Relaxed structures: I4/mmm NbGa3(101) on C2/c Cu6Sn5(100)

4 cells of NbGa3(101) on 1 of Cu6Sn5(100), with [010] along [010]; the film is strained by +3.7% and −4.2% in the plane and +1.1% along its normal. The learned potential PET-MAD placed the film on the substrate, for up to three pairs of terminations. DFT then relaxed up to 6 Å on each side of the interface, with the rest of the substrate held and the rest of the film rigid, and the same atoms of each slab alone.

The interface (36 Cu, 48 Ga, 16 Nb and 30 Sn atoms), relaxed in r2SCAN+rVV10:
130
Lattice="7.2367 0 0 0 9.8239 0 0 0 43.2" pbc="T T F"
Sn 4.704 1.165 7.011
Sn 2.517 6.07 7.014
Cu 3.947 3.731 7.082
Cu 3.28 8.64 7.082
Sn 6.374 4.41 7.724
Sn 0.853 9.327 7.723
Cu 7.101 1.897 8.088
Cu 0.128 6.81 8.085
Sn 2.405 2.675 8.831
Sn 4.831 7.585 8.827
Cu 3.351 0.115 9.159
Cu 3.882 5.029 9.159
Sn 5.718 0.816 10.076
Cu 0.048 3.306 10.123
Sn 1.518 5.736 10.078
Cu 7.185 8.218 10.122
Cu 1.111 0.79 10.172
Cu 6.124 5.702 10.173
Cu 3.395 1.439 11.28
Sn 4.825 3.691 11.285
Cu 3.841 6.352 11.278
Sn 2.413 8.604 11.285
Cu 0.027 4.661 12.224
Cu 7.21 9.573 12.224
Sn 1.123 2.227 12.443
Sn 6.113 7.139 12.443
Sn 4.742 0.231 13.229
Sn 2.495 5.144 13.229
Cu 3.591 2.709 13.448
Cu 3.646 7.621 13.448
Cu 7.058 1.012 14.443
Sn 6.066 3.627 14.374
Cu 0.179 5.924 14.443
Sn 1.171 8.539 14.374
Sn 2.182 1.638 15.541
Cu 4.794 1.638 15.541
Cu 3.618 4.094 15.541
Cu 2.443 6.55 15.541
Sn 5.054 6.55 15.541
Cu 3.618 9.006 15.541
Cu 7.058 2.265 16.64
Cu 0.179 7.176 16.64
Sn 1.171 4.561 16.708
Sn 6.066 9.473 16.708
Cu 3.576 0.576 17.558
Cu 3.654 5.485 17.562
Sn 4.834 3.095 17.809
Sn 2.404 8.005 17.813
Sn 1.137 1.11 18.701
Sn 6.101 6.017 18.688
Cu 0.011 3.515 18.922
Cu 7.221 8.428 18.905
Cu 3.603 1.816 19.65
Sn 2.531 4.262 19.686
Cu 3.643 6.727 19.653
Sn 4.712 9.182 19.669
Cu 0.803 9.534 20.946
Cu 6.462 4.681 20.955
Cu 0.961 2.93 21.337
Cu 6.256 7.823 21.316
Cu 4.407 3.237 21.506
Cu 2.882 8.161 21.511
Sn 6.156 1.305 21.785
Sn 1.108 6.265 21.773
Sn 2.834 1.011 21.975
Sn 4.405 5.909 21.982
Ga 2.651 3.817 23.179
Ga 6.371 3.788 23.233
Ga 0.888 8.709 23.246
Ga 4.612 8.732 23.187
Nb 0.908 1.711 24.032
Nb 6.351 6.622 24.029
Nb 4.538 1.738 24.131
Nb 2.72 6.651 24.135
Ga 4.525 4.6 24.92
Ga 0.921 4.655 24.904
Ga 2.737 9.513 24.922
Ga 6.338 9.567 24.913
Ga 2.699 2.589 25.784
Ga 6.367 2.557 25.814
Ga 0.89 7.463 25.818
Ga 4.562 7.498 25.785
Ga 0.927 0.462 26.684
Ga 4.526 0.48 26.696
Ga 2.733 5.391 26.694
Ga 6.334 5.372 26.683
Nb 0.918 3.315 27.59
Nb 4.534 3.302 27.59
Nb 2.726 8.214 27.59
Nb 6.342 8.228 27.592
Ga 2.724 1.274 28.444
Ga 6.346 1.269 28.442
Ga 0.914 6.181 28.442
Ga 4.536 6.185 28.443
Ga 2.725 4.137 29.326
Ga 6.343 4.137 29.326
Ga 0.916 9.049 29.326
Ga 4.534 9.049 29.326
Ga 0.916 2.068 30.197
Ga 4.535 2.068 30.197
Ga 2.726 6.98 30.197
Ga 6.344 6.98 30.197
Nb 2.726 0.005 31.078
Nb 6.344 0.005 31.078
Nb 0.917 4.917 31.078
Nb 4.535 4.917 31.078
Ga 2.724 2.885 31.969
Ga 6.342 2.885 31.969
Ga 0.915 7.797 31.969
Ga 4.533 7.797 31.969
Ga 0.917 0.826 32.855
Ga 4.535 0.826 32.855
Ga 2.726 5.738 32.855
Ga 6.344 5.738 32.855
Ga 0.915 3.713 33.671
Ga 4.533 3.713 33.671
Ga 2.724 8.625 33.671
Ga 6.342 8.625 33.671
Nb 2.728 1.665 34.578
Nb 6.346 1.665 34.578
Nb 0.918 6.577 34.578
Nb 4.537 6.577 34.578
Ga 2.723 4.665 35.586
Ga 6.342 4.665 35.586
Ga 0.914 9.577 35.586
Ga 4.532 9.577 35.586
Ga 0.917 2.888 36.216
Ga 4.535 2.888 36.216
Ga 2.726 7.799 36.216
Ga 6.344 7.799 36.216

The strained slab of I4/mmm NbGa3(101) alone (48 Ga and 16 Nb atoms), relaxed in r2SCAN+rVV10:
64
Lattice="7.2367 0 0 0 9.8239 0 0 0 26.88" pbc="T T F"
Ga 0.913 8.672 6.927
Ga 4.535 8.667 6.939
Ga 2.724 3.917 6.984
Ga 6.342 3.918 6.984
Nb 0.914 2 7.932
Nb 4.533 1.998 7.933
Nb 2.721 6.864 7.945
Nb 6.344 6.863 7.945
Ga 2.723 0.009 8.233
Ga 6.343 0.01 8.239
Ga 0.915 4.885 8.465
Ga 4.532 4.886 8.464
Ga 0.915 7.929 9.523
Ga 4.532 7.901 9.532
Ga 2.724 2.942 9.553
Ga 6.342 2.942 9.553
Ga 0.915 0.627 10.385
Ga 4.532 0.62 10.38
Ga 2.722 5.529 10.427
Ga 6.345 5.528 10.426
Nb 0.915 3.368 11.405
Nb 4.533 3.371 11.404
Nb 2.724 8.27 11.401
Nb 6.342 8.27 11.401
Ga 2.725 1.325 12.169
Ga 6.341 1.325 12.168
Ga 0.915 6.248 12.182
Ga 4.533 6.246 12.182
Ga 2.724 4.211 13.108
Ga 6.342 4.211 13.108
Ga 0.914 9.123 13.108
Ga 4.533 9.123 13.108
Ga 0.915 2.142 13.979
Ga 4.533 2.142 13.979
Ga 2.724 7.054 13.979
Ga 6.342 7.054 13.979
Nb 2.724 0.08 14.86
Nb 6.343 0.08 14.86
Nb 0.915 4.992 14.86
Nb 4.533 4.992 14.86
Ga 2.722 2.96 15.751
Ga 6.341 2.96 15.751
Ga 0.913 7.872 15.751
Ga 4.532 7.872 15.751
Ga 0.915 0.9 16.637
Ga 4.534 0.9 16.637
Ga 2.725 5.812 16.637
Ga 6.343 5.812 16.637
Ga 0.913 3.787 17.453
Ga 4.532 3.787 17.453
Ga 2.723 8.699 17.453
Ga 6.341 8.699 17.453
Nb 2.726 1.74 18.36
Nb 6.344 1.74 18.36
Nb 0.917 6.652 18.36
Nb 4.535 6.652 18.36
Ga 2.722 4.739 19.368
Ga 6.34 4.739 19.368
Ga 0.913 9.651 19.368
Ga 4.531 9.651 19.368
Ga 0.915 2.962 19.998
Ga 4.533 2.962 19.998
Ga 2.724 7.874 19.998
Ga 6.343 7.874 19.998

The interface (36 Cu, 48 Ga, 16 Nb and 30 Sn atoms), relaxed in r2SCAN+rVV10:
130
Lattice="7.2367 0 0 0 9.8239 0 0 0 43.2" pbc="T T F"
Sn 6.291 4.274 6.829
Sn 0.934 9.192 6.825
Cu 0.19 1.898 7.135
Cu 7.044 6.812 7.131
Sn 2.65 2.724 7.784
Sn 4.585 7.64 7.785
Cu 3.293 0.071 8.069
Cu 3.943 4.985 8.067
Sn 5.764 0.724 8.841
Sn 1.47 5.638 8.834
Cu 1.169 0.83 9.199
Cu 0.103 3.275 9.166
Cu 6.066 5.744 9.197
Cu 7.133 8.185 9.167
Cu 3.475 1.439 10.179
Sn 4.862 3.676 10.242
Cu 3.76 6.348 10.179
Sn 2.376 8.586 10.241
Cu 0.068 4.696 11.199
Cu 7.169 9.605 11.201
Sn 1.151 2.243 11.415
Sn 6.087 7.153 11.416
Sn 4.742 0.231 12.178
Sn 2.495 5.144 12.178
Cu 3.591 2.709 12.398
Cu 3.646 7.621 12.398
Sn 6.066 3.627 13.324
Sn 1.171 8.539 13.324
Cu 7.058 1.012 13.393
Cu 0.179 5.924 13.393
Sn 2.182 1.638 14.491
Cu 4.794 1.638 14.491
Cu 3.618 4.094 14.491
Cu 2.443 6.55 14.491
Sn 5.054 6.55 14.491
Cu 3.618 9.006 14.491
Cu 7.058 2.265 15.589
Cu 0.179 7.176 15.589
Sn 1.171 4.561 15.658
Sn 6.066 9.473 15.658
Cu 3.591 0.567 16.584
Cu 3.646 5.479 16.584
Sn 4.742 3.045 16.803
Sn 2.495 7.957 16.803
Sn 1.142 1.085 17.553
Sn 6.097 5.995 17.552
Cu 7.138 3.543 17.757
Cu 0.1 8.457 17.755
Cu 3.409 1.841 18.794
Sn 2.518 4.435 18.766
Cu 3.831 6.755 18.793
Sn 4.724 9.347 18.764
Cu 1.015 2.589 19.728
Cu 6.227 7.5 19.727
Cu 0.079 0.067 19.764
Cu 7.165 4.98 19.764
Sn 5.695 2.314 20.104
Sn 1.547 7.228 20.105
Cu 3.036 2.651 21.111
Cu 4.208 7.562 21.112
Cu 0.773 1.402 21.792
Cu 6.473 6.315 21.792
Sn 4.516 4.668 21.93
Sn 2.732 9.581 21.93
Sn 0.876 4.194 22.088
Sn 6.369 9.106 22.088
Ga 6.25 2.114 23.334
Ga 0.998 7.027 23.333
Ga 2.749 2.061 23.489
Ga 4.498 6.973 23.489
Nb 2.716 4.832 24.267
Nb 6.336 4.884 24.29
Nb 4.531 9.744 24.267
Nb 0.911 9.796 24.29
Ga 0.883 2.839 25.101
Ga 4.554 2.882 25.075
Ga 2.693 7.795 25.075
Ga 6.364 7.75 25.1
Ga 2.727 0.794 25.998
Ga 6.334 0.837 25.96
Ga 0.913 5.749 25.96
Ga 4.52 5.706 25.998
Ga 2.709 3.607 26.858
Ga 6.345 3.63 26.886
Ga 0.902 8.541 26.886
Ga 4.538 8.519 26.858
Nb 0.908 1.533 27.792
Nb 4.534 1.548 27.77
Nb 6.339 6.445 27.792
Nb 2.713 6.46 27.77
Ga 0.915 4.415 28.627
Ga 4.522 4.409 28.624
Ga 2.725 9.321 28.624
Ga 6.332 9.327 28.627
Ga 2.719 2.368 29.513
Ga 6.337 2.368 29.513
Ga 0.909 7.28 29.513
Ga 4.528 7.28 29.513
Ga 0.91 0.299 30.385
Ga 4.528 0.299 30.385
Ga 2.719 5.211 30.385
Ga 6.338 5.211 30.385
Nb 0.91 3.149 31.265
Nb 4.529 3.149 31.265
Nb 2.719 8.061 31.265
Nb 6.338 8.061 31.265
Ga 2.718 1.117 32.156
Ga 6.336 1.117 32.156
Ga 0.908 6.029 32.156
Ga 4.527 6.029 32.156
Ga 2.72 3.969 33.043
Ga 6.338 3.969 33.043
Ga 0.91 8.881 33.043
Ga 4.529 8.881 33.043
Ga 0.908 1.944 33.858
Ga 4.527 1.944 33.858
Ga 2.718 6.856 33.858
Ga 6.336 6.856 33.858
Nb 0.912 4.809 34.765
Nb 4.53 4.809 34.765
Nb 2.721 9.721 34.765
Nb 6.34 9.721 34.765
Ga 2.717 2.896 35.773
Ga 6.335 2.896 35.773
Ga 0.908 7.808 35.773
Ga 4.526 7.808 35.773
Ga 0.91 1.119 36.403
Ga 4.529 1.119 36.403
Ga 2.719 6.031 36.403
Ga 6.338 6.031 36.403

The interface (36 Cu, 48 Ga, 16 Nb and 30 Sn atoms), relaxed in r2SCAN+rVV10:
130
Lattice="7.2367 0 0 0 9.8239 0 0 0 43.2" pbc="T T F"
Sn 6.235 1.879 6.929
Sn 1.001 6.79 6.925
Cu 0.126 4.213 7.252
Cu 7.111 9.12 7.254
Sn 4.963 4.848 8.024
Sn 2.27 9.757 8.023
Cu 4.841 0.044 8.198
Cu 3.761 2.361 8.2
Cu 2.394 4.956 8.198
Cu 3.477 7.271 8.203
Sn 1.247 2.819 9.194
Sn 5.989 7.73 9.193
Cu 7.097 0.613 9.314
Cu 0.14 5.525 9.314
Cu 3.629 3.85 10.234
Cu 3.606 8.762 10.235
Sn 4.806 1.417 10.496
Sn 2.433 6.328 10.495
Sn 6.087 4.31 11.209
Sn 1.151 9.222 11.209
Cu 0.021 1.913 11.462
Cu 7.216 6.828 11.46
Cu 3.44 0.194 12.441
Sn 2.448 2.809 12.372
Cu 3.797 5.106 12.441
Sn 4.789 7.721 12.372
Cu 1.175 0.82 13.539
Sn 5.801 0.82 13.539
Cu 0 3.276 13.539
Sn 1.436 5.732 13.539
Cu 6.062 5.732 13.539
Cu 0 8.188 13.539
Cu 3.44 1.447 14.638
Cu 3.797 6.359 14.638
Sn 4.789 3.743 14.707
Sn 2.448 8.655 14.707
Cu 0.027 4.661 15.633
Cu 7.21 9.573 15.633
Sn 1.123 2.227 15.852
Sn 6.113 7.139 15.852
Sn 4.742 0.231 16.637
Sn 2.495 5.144 16.637
Cu 3.591 2.709 16.856
Cu 3.646 7.621 16.856
Sn 5.994 3.679 17.739
Sn 1.242 8.589 17.741
Cu 6.995 1.015 17.778
Cu 0.242 5.926 17.785
Sn 2.102 1.639 18.859
Sn 5.135 6.551 18.864
Cu 3.603 4.039 19.014
Cu 3.631 8.953 19.018
Cu 4.683 1.628 19.057
Cu 2.554 6.533 19.053
Cu 6.944 2.392 19.798
Cu 0.297 7.3 19.808
Sn 1.17 4.577 20.023
Sn 6.071 9.49 20.005
Cu 2.955 0.348 21.065
Cu 4.245 5.26 21.063
Sn 4.413 2.458 21.702
Cu 6.474 3.971 21.681
Sn 2.805 7.394 21.683
Cu 0.724 8.881 21.697
Sn 0.79 1.74 22.058
Sn 6.411 6.648 22.056
Ga 0.995 4.62 23.255
Ga 6.195 9.537 23.253
Ga 4.49 4.603 23.411
Ga 2.7 9.518 23.417
Nb 2.688 2.465 24.137
Nb 4.505 7.374 24.13
Nb 6.286 2.502 24.194
Nb 0.909 7.415 24.194
Ga 0.843 0.46 25.017
Ga 4.52 0.516 24.979
Ga 2.672 5.428 24.975
Ga 6.349 5.37 25.014
Ga 4.481 3.315 25.901
Ga 0.885 3.354 25.856
Ga 2.713 8.225 25.9
Ga 6.307 8.264 25.854
Ga 2.678 1.233 26.755
Ga 6.31 1.253 26.787
Ga 4.515 6.144 26.754
Ga 0.883 6.165 26.785
Nb 2.685 4.087 27.664
Nb 6.312 4.071 27.681
Nb 0.881 8.982 27.68
Nb 4.509 8.998 27.664
Ga 0.886 2.044 28.526
Ga 4.493 2.038 28.524
Ga 2.7 6.95 28.524
Ga 6.307 6.956 28.525
Ga 0.883 4.909 29.407
Ga 4.501 4.909 29.407
Ga 2.692 9.821 29.407
Ga 6.31 9.821 29.407
Ga 2.692 2.84 30.278
Ga 6.311 2.84 30.278
Ga 0.883 7.752 30.278
Ga 4.502 7.752 30.278
Nb 0.883 0.778 31.159
Nb 4.502 0.778 31.159
Nb 2.692 5.69 31.159
Nb 6.311 5.69 31.159
Ga 0.882 3.658 32.05
Ga 4.5 3.658 32.05
Ga 2.691 8.569 32.05
Ga 6.309 8.569 32.05
Ga 2.693 1.598 32.937
Ga 6.311 1.598 32.937
Ga 0.884 6.51 32.937
Ga 4.502 6.51 32.937
Ga 2.691 4.485 33.752
Ga 6.309 4.485 33.752
Ga 0.882 9.397 33.752
Ga 4.5 9.397 33.752
Nb 0.885 2.438 34.659
Nb 4.503 2.438 34.659
Nb 2.694 7.35 34.659
Nb 6.313 7.35 34.659
Ga 2.69 0.525 35.667
Ga 6.308 0.525 35.667
Ga 0.881 5.437 35.667
Ga 4.499 5.437 35.667
Ga 2.692 3.66 36.297
Ga 6.311 3.66 36.297
Ga 0.883 8.572 36.297
Ga 4.502 8.572 36.297
